Relaxed structures from a DFT study of one In atom on free-standing graphene with a six-atom hole (one ring) whose 6 rim atoms each carry one F

They can include metastable forms and reference structures, such as a clean host or a free molecule. Learned potentials proposed many of the starting structures, and made any amorphous part.

A slab (C66F6In), relaxed in r2SCAN+rVV10:
73
Lattice="14.7285 0 0 -7.3642 12.7552 0 0 0 14" pbc="T T F"
F 13.216 0.869 5.367
F 1.512 0.854 5.507
F 7.378 11.019 5.506
C 12.188 1.464 5.972
C 2.555 1.46 6.085
C 0.01 5.669 6.131
C 0.01 7.086 6.096
C -1.218 7.79 6.102
C 1.236 7.789 6.1
C -1.215 9.204 6.113
C 1.232 9.203 6.101
C 7.375 9.813 6.084
C 0.008 9.913 6.107
C 2.458 9.91 6.139
C -1.217 4.971 6.158
C 1.238 4.962 6.178
C -2.451 5.67 6.208
C 2.469 5.665 6.224
C -2.449 7.081 6.166
C 2.467 7.078 6.166
C -3.675 7.787 6.238
C 3.692 7.784 6.228
C -3.666 9.204 6.211
C 3.685 9.201 6.185
C -2.442 9.913 6.169
C -2.439 11.327 6.213
C 0.007 11.334 6.174
C 2.449 11.323 6.168
C -1.218 12.043 6.245
C 1.228 12.041 6.219
C 3.702 0.71 6.325
C 11.042 0.705 6.26
C 2.479 2.833 6.302
C 12.274 2.838 6.253
C 1.239 3.549 6.3
C -1.214 3.558 6.265
C 6.15 9.192 6.305
C 8.6 9.195 6.321
C -4.889 9.91 6.341
C 4.909 9.907 6.306
C -3.663 12.033 6.343
C 3.674 12.026 6.273
C 6.148 0.7 6.402
C 8.595 0.7 6.382
C 4.923 1.417 6.442
C 9.811 1.417 6.409
C 3.698 3.542 6.43
C 11.041 3.548 6.4
C 3.691 4.96 6.388
C 11.054 4.961 6.371
C 9.827 5.668 6.445
C 4.914 7.079 6.39
C 9.832 7.08 6.394
C 6.145 7.781 6.431
C 8.598 7.782 6.436
C 7.369 1.409 6.454
C 4.922 2.832 6.475
C 7.37 2.829 6.518
C 9.819 2.834 6.455
C 0.006 2.939 6.494
C 6.147 3.54 6.519
C 8.593 3.542 6.512
C 6.146 4.955 6.518
C 8.599 4.957 6.513
C 4.915 5.665 6.451
C 7.371 5.661 6.516
C 7.372 7.077 6.473
C 4.821 11.28 6.501
C -4.809 11.28 6.574
F -0.031 1.721 7.102
F 5.859 11.92 7.103
F -5.851 11.881 7.162
In 12.324 1.42 8.633

A slab (C66F6In), relaxed in r2SCAN+rVV10:
73
Lattice="14.7285 0 0 -7.3642 12.7552 0 0 0 14" pbc="T T F"
F 1.512 0.874 5.298
F 13.214 0.875 5.314
F 7.364 11.006 5.314
C 2.551 1.474 5.901
C 12.175 1.474 5.915
C 7.363 9.808 5.92
C 1.229 4.973 6.048
C -0.001 5.675 6.02
C -0.001 7.091 5.984
C 2.456 7.085 6.037
C -1.229 7.795 5.989
C 1.225 7.795 5.978
C -1.224 9.209 5.987
C 1.222 9.209 5.977
C 3.672 9.204 6.046
C -2.451 9.918 6.025
C -0.001 9.92 5.98
C 2.448 9.918 6.011
C -0.001 11.34 6.041
C 2.443 11.332 6.046
C 3.695 0.719 6.144
C 11.031 0.718 6.149
C 2.471 2.843 6.138
C -1.229 4.972 6.06
C -2.462 5.672 6.113
C 2.459 5.672 6.091
C -2.458 7.085 6.057
C -3.684 7.79 6.114
C 3.681 7.788 6.093
C -3.673 9.204 6.066
C -2.444 11.333 6.055
C -1.224 12.05 6.097
C 1.22 12.05 6.094
C 12.258 2.842 6.157
C -1.232 3.557 6.163
C 1.231 3.559 6.153
C 3.682 4.966 6.25
C 6.137 9.193 6.153
C 8.588 9.196 6.166
C -4.901 9.91 6.174
C 4.896 9.908 6.157
C -3.669 12.044 6.16
C 3.666 12.043 6.153
C 6.141 0.707 6.252
C 8.586 0.707 6.253
C 4.917 1.424 6.282
C 7.362 1.415 6.317
C 9.807 1.423 6.29
C 4.914 2.838 6.326
C 9.812 2.837 6.341
C 3.691 3.55 6.279
C 11.035 3.549 6.3
C 11.045 4.964 6.271
C 4.906 5.67 6.318
C 9.819 5.671 6.336
C 4.904 7.083 6.256
C 7.362 7.08 6.345
C 9.822 7.083 6.274
C 6.134 7.783 6.294
C 8.589 7.784 6.305
C 7.362 2.835 6.387
C 0.001 2.957 6.352
C 6.139 3.546 6.383
C 8.585 3.546 6.392
C 6.136 4.96 6.388
C 8.59 4.96 6.399
C 7.362 5.664 6.395
C -4.803 11.278 6.362
C 4.801 11.275 6.352
F 0.006 1.707 6.949
F -5.886 11.908 6.95
F 5.881 11.899 6.956
In 14.723 0.004 8.702

A slab (C66F6In), relaxed in r2SCAN+rVV10:
73
Lattice="14.7285 0 0 -7.3642 12.7552 0 0 0 14" pbc="T T F"
F 6.757 12.741 5.158
F 1.679 0.804 6.199
F 7.267 10.994 6.752
C 2.601 1.496 6.89
C -0.05 2.928 6.907
In 14.193 0.822 6.97
C 1.183 3.586 7.01
C 2.451 2.876 7.053
C -1.252 3.601 7.175
C 1.204 4.991 7.212
C 3.706 0.747 7.273
C -1.259 5.007 7.278
C -0.025 5.703 7.259
C -0.02 7.116 7.325
C -1.247 7.824 7.344
C -1.239 9.236 7.349
C -2.465 9.943 7.336
C -2.449 11.356 7.318
C -3.668 12.067 7.341
C 12.209 1.469 7.436
C 12.223 2.866 7.365
C 3.659 3.566 7.36
C 3.653 4.982 7.448
C -2.484 5.708 7.4
C 2.429 5.693 7.355
C -2.48 7.118 7.387
C 2.43 7.108 7.413
C -3.706 7.82 7.435
C 1.205 7.823 7.372
C -3.693 9.234 7.368
C 1.204 9.235 7.419
C 7.32 9.817 7.368
C -4.917 9.94 7.45
C -0.016 9.946 7.384
C -0.008 11.366 7.425
C -1.23 12.076 7.398
C 6.131 0.734 7.513
C 4.911 1.453 7.462
C 4.889 2.864 7.485
C 11.013 3.584 7.522
C 11.019 4.999 7.51
C 3.652 7.806 7.52
C 3.644 9.224 7.546
C 8.567 9.221 7.522
C 2.427 9.943 7.51
C 1.211 12.077 7.524
C 8.572 0.737 7.614
C 7.347 1.444 7.606
C 9.794 2.869 7.632
C 6.113 3.57 7.612
C 4.876 5.684 7.599
C 9.794 5.701 7.606
C 4.873 7.094 7.637
C 9.799 7.113 7.579
C 8.568 7.811 7.644
C 6.102 9.204 7.644
C -4.82 11.322 7.576
C 2.434 11.36 7.564
C 11.034 0.762 7.66
C 9.794 1.452 7.662
C 7.341 2.862 7.653
C 8.565 3.573 7.666
C 6.11 4.982 7.651
C 8.567 4.986 7.667
C 7.337 5.686 7.686
C 7.341 7.1 7.691
C 6.106 7.796 7.707
C 4.861 9.924 7.69
C 3.648 12.071 7.733
C 4.78 11.287 7.947
F -5.85 11.97 8.091
F 5.86 11.851 8.515
F 0.272 1.054 8.842

A slab (C66F6In, net moment 1 μB), relaxed in r2SCAN+rVV10:
73
Lattice="14.7285 0 0 -7.3642 12.7552 0 0 0 14" pbc="T T F"
F 13.231 0.834 5.349
F 7.326 11.062 5.317
F 1.382 0.825 5.436
C 2.49 1.47 5.845
C 12.153 1.466 5.84
C -0.048 5.678 5.815
C -2.507 7.089 5.84
C -0.049 7.096 5.772
C 2.41 7.088 5.821
C -1.275 7.8 5.782
C 1.178 7.8 5.77
C -1.272 9.214 5.799
C 1.174 9.214 5.781
C 7.319 9.829 5.832
C -0.05 9.924 5.791
C 2.402 9.922 5.834
C -1.274 4.973 5.855
C 1.179 4.972 5.852
C -2.509 5.676 5.885
C 2.412 5.675 5.873
C -3.731 7.791 5.913
C 3.634 7.791 5.883
C -3.721 9.211 5.91
C 3.624 9.21 5.869
C -2.5 9.923 5.869
C -2.501 11.336 5.919
C -0.05 11.346 5.853
C 2.4 11.335 5.884
C -1.274 12.054 5.921
C 1.174 12.054 5.905
C 3.642 0.72 6.04
C 8.539 0.709 6.044
C 10.992 0.718 6.028
C 2.42 2.852 5.975
C 12.218 2.85 5.993
C -1.262 3.562 5.997
C 1.168 3.56 5.992
C 3.636 4.971 6.007
C 10.998 4.97 6.025
C 4.857 7.086 6.027
C 6.09 9.201 6.015
C 8.544 9.2 6.041
C 4.844 9.911 6.026
C 3.621 12.038 6.044
C 6.093 0.71 6.05
C 4.867 1.427 6.091
C 7.316 1.418 6.087
C 9.766 1.425 6.091
C 4.865 2.841 6.094
C 7.317 2.84 6.131
C 9.769 2.84 6.104
C 6.094 3.548 6.122
C 8.539 3.548 6.128
C 3.644 3.552 6.052
C 10.991 3.551 6.07
C 6.091 4.962 6.121
C 8.542 4.961 6.13
C 4.86 5.674 6.064
C 7.316 5.665 6.129
C 9.773 5.673 6.081
C 7.316 7.083 6.114
C 9.776 7.085 6.051
C 6.09 7.787 6.088
C 8.542 7.787 6.105
C -4.939 9.912 6.073
C -3.722 12.04 6.087
C -0.048 2.919 6.227
C -4.853 11.272 6.349
C 4.754 11.27 6.295
F -5.885 11.826 7.008
F 5.777 11.837 6.956
In 0.01 1.392 7.911
F 1.85 1.469 8.683

A slab (C66F6In, net moment 1 μB), relaxed in r2SCAN+rVV10:
73
Lattice="14.7285 0 0 -7.3642 12.7552 0 0 0 14" pbc="T T F"
F 5.145 11.914 5.321
In 13.517 0.686 6.119
F 7.42 11.01 6.992
F 1.583 0.918 7.05
C 7.389 9.837 7.648
C 2.588 1.518 7.709
C 12.225 1.498 7.803
C -1.208 5.01 7.946
C 1.244 5.009 7.919
C 0.018 5.714 7.908
C -2.437 7.126 7.925
C 0.019 7.132 7.881
C 2.476 7.126 7.921
C -3.662 7.83 7.948
C -1.206 7.836 7.877
C 1.244 7.837 7.879
C -3.653 9.25 7.89
C -1.202 9.25 7.876
C 6.159 9.241 7.915
C 8.611 9.231 7.92
C 1.242 9.25 7.889
C 3.692 9.252 7.918
C -2.43 9.959 7.886
C 0.02 9.959 7.889
C 2.469 9.96 7.92
C -2.428 11.373 7.913
C 0.019 11.382 7.948
C 3.721 0.76 7.974
C 11.06 0.766 8.037
C 2.491 2.882 7.963
C 12.273 2.871 8.03
C -1.215 3.598 8.03
C 1.245 3.594 7.984
C -2.441 5.714 7.987
C 2.478 5.713 7.962
C 3.7 7.832 7.955
C -4.879 9.954 7.952
C 4.917 9.959 7.97
C 2.465 11.374 7.968
C -3.652 12.08 7.983
C -1.203 12.09 7.98
C 1.24 12.09 8.011
C 3.683 12.083 8.05
C 6.162 0.746 8.124
C 8.605 0.746 8.146
C 4.938 1.465 8.133
C 3.71 3.588 8.121
C 3.701 5.008 8.099
C 11.065 5.008 8.128
C 4.926 5.715 8.149
C 4.924 7.128 8.081
C 7.383 7.124 8.128
C 9.844 7.125 8.086
C 6.159 7.832 8.08
C 8.609 7.826 8.084
C 7.383 1.455 8.192
C 9.831 1.463 8.173
C 4.933 2.879 8.17
C 7.382 2.878 8.241
C 9.834 2.878 8.206
C 0.018 2.963 8.18
C 6.16 3.589 8.224
C 8.605 3.588 8.241
C 11.057 3.588 8.166
C 6.157 5.003 8.212
C 8.609 5.003 8.224
C 7.383 5.707 8.202
C 9.84 5.714 8.166
C -4.811 11.329 8.163
C 4.845 11.33 8.174
F 5.96 11.962 8.586
F 0.031 1.714 8.674
F -5.882 11.938 8.679

A slab (C66F6), relaxed in r2SCAN+rVV10:
72
Lattice="14.7285 0 0 -7.3642 12.7552 0 0 0 14" pbc="T T F"
F 1.508 0.868 6.165
F 13.23 0.859 6.2
F 7.362 11.015 6.177
C 2.551 1.466 6.742
C 12.192 1.462 6.781
C 0.007 7.087 6.812
C -1.219 7.791 6.804
C 1.233 7.791 6.815
C -1.216 9.205 6.803
C 1.23 9.205 6.821
C 7.368 9.813 6.754
C -2.444 9.914 6.835
C 0.007 9.914 6.811
C -1.218 4.963 6.893
C 1.233 4.964 6.888
C -2.453 5.666 6.923
C 0.007 5.669 6.855
C 2.467 5.667 6.923
C -2.451 7.079 6.86
C 2.465 7.08 6.874
C -3.676 7.784 6.908
C 3.689 7.784 6.932
C -3.668 9.205 6.867
C 3.681 9.205 6.905
C 2.457 9.913 6.872
C -2.442 11.328 6.868
C 0.007 11.337 6.87
C 2.456 11.327 6.91
C -1.215 12.045 6.913
C 1.23 12.045 6.937
C 3.701 0.713 6.968
C 11.042 0.712 7.015
C 2.475 2.836 6.979
C 12.268 2.835 7.005
C -1.218 3.553 7.015
C 1.234 3.553 7.003
C 6.145 9.193 6.994
C 8.596 9.193 6.973
C -4.89 9.911 6.983
C 4.903 9.909 7.022
C -3.664 12.034 6.982
C 3.677 12.032 7.033
C 6.149 0.701 7.062
C 8.594 0.7 7.084
C 4.922 1.418 7.09
C 7.371 1.409 7.127
C 9.82 1.418 7.126
C 4.921 2.832 7.129
C 3.698 3.541 7.096
C 11.046 3.541 7.118
C 3.689 4.961 7.067
C 11.054 4.961 7.073
C 4.914 5.666 7.124
C 9.829 5.666 7.122
C 4.911 7.079 7.074
C 7.371 7.077 7.134
C 9.831 7.079 7.059
C 6.146 7.781 7.107
C 8.597 7.782 7.093
C 7.371 2.831 7.184
C 9.822 2.832 7.154
C 0.01 2.933 7.24
C 6.149 3.541 7.176
C 8.594 3.541 7.186
C 6.146 4.955 7.18
C 8.597 4.955 7.182
C 7.371 5.659 7.177
C -4.813 11.282 7.213
C 4.828 11.28 7.259
F 0.014 1.732 7.819
F -5.851 11.883 7.796
F 5.871 11.878 7.835
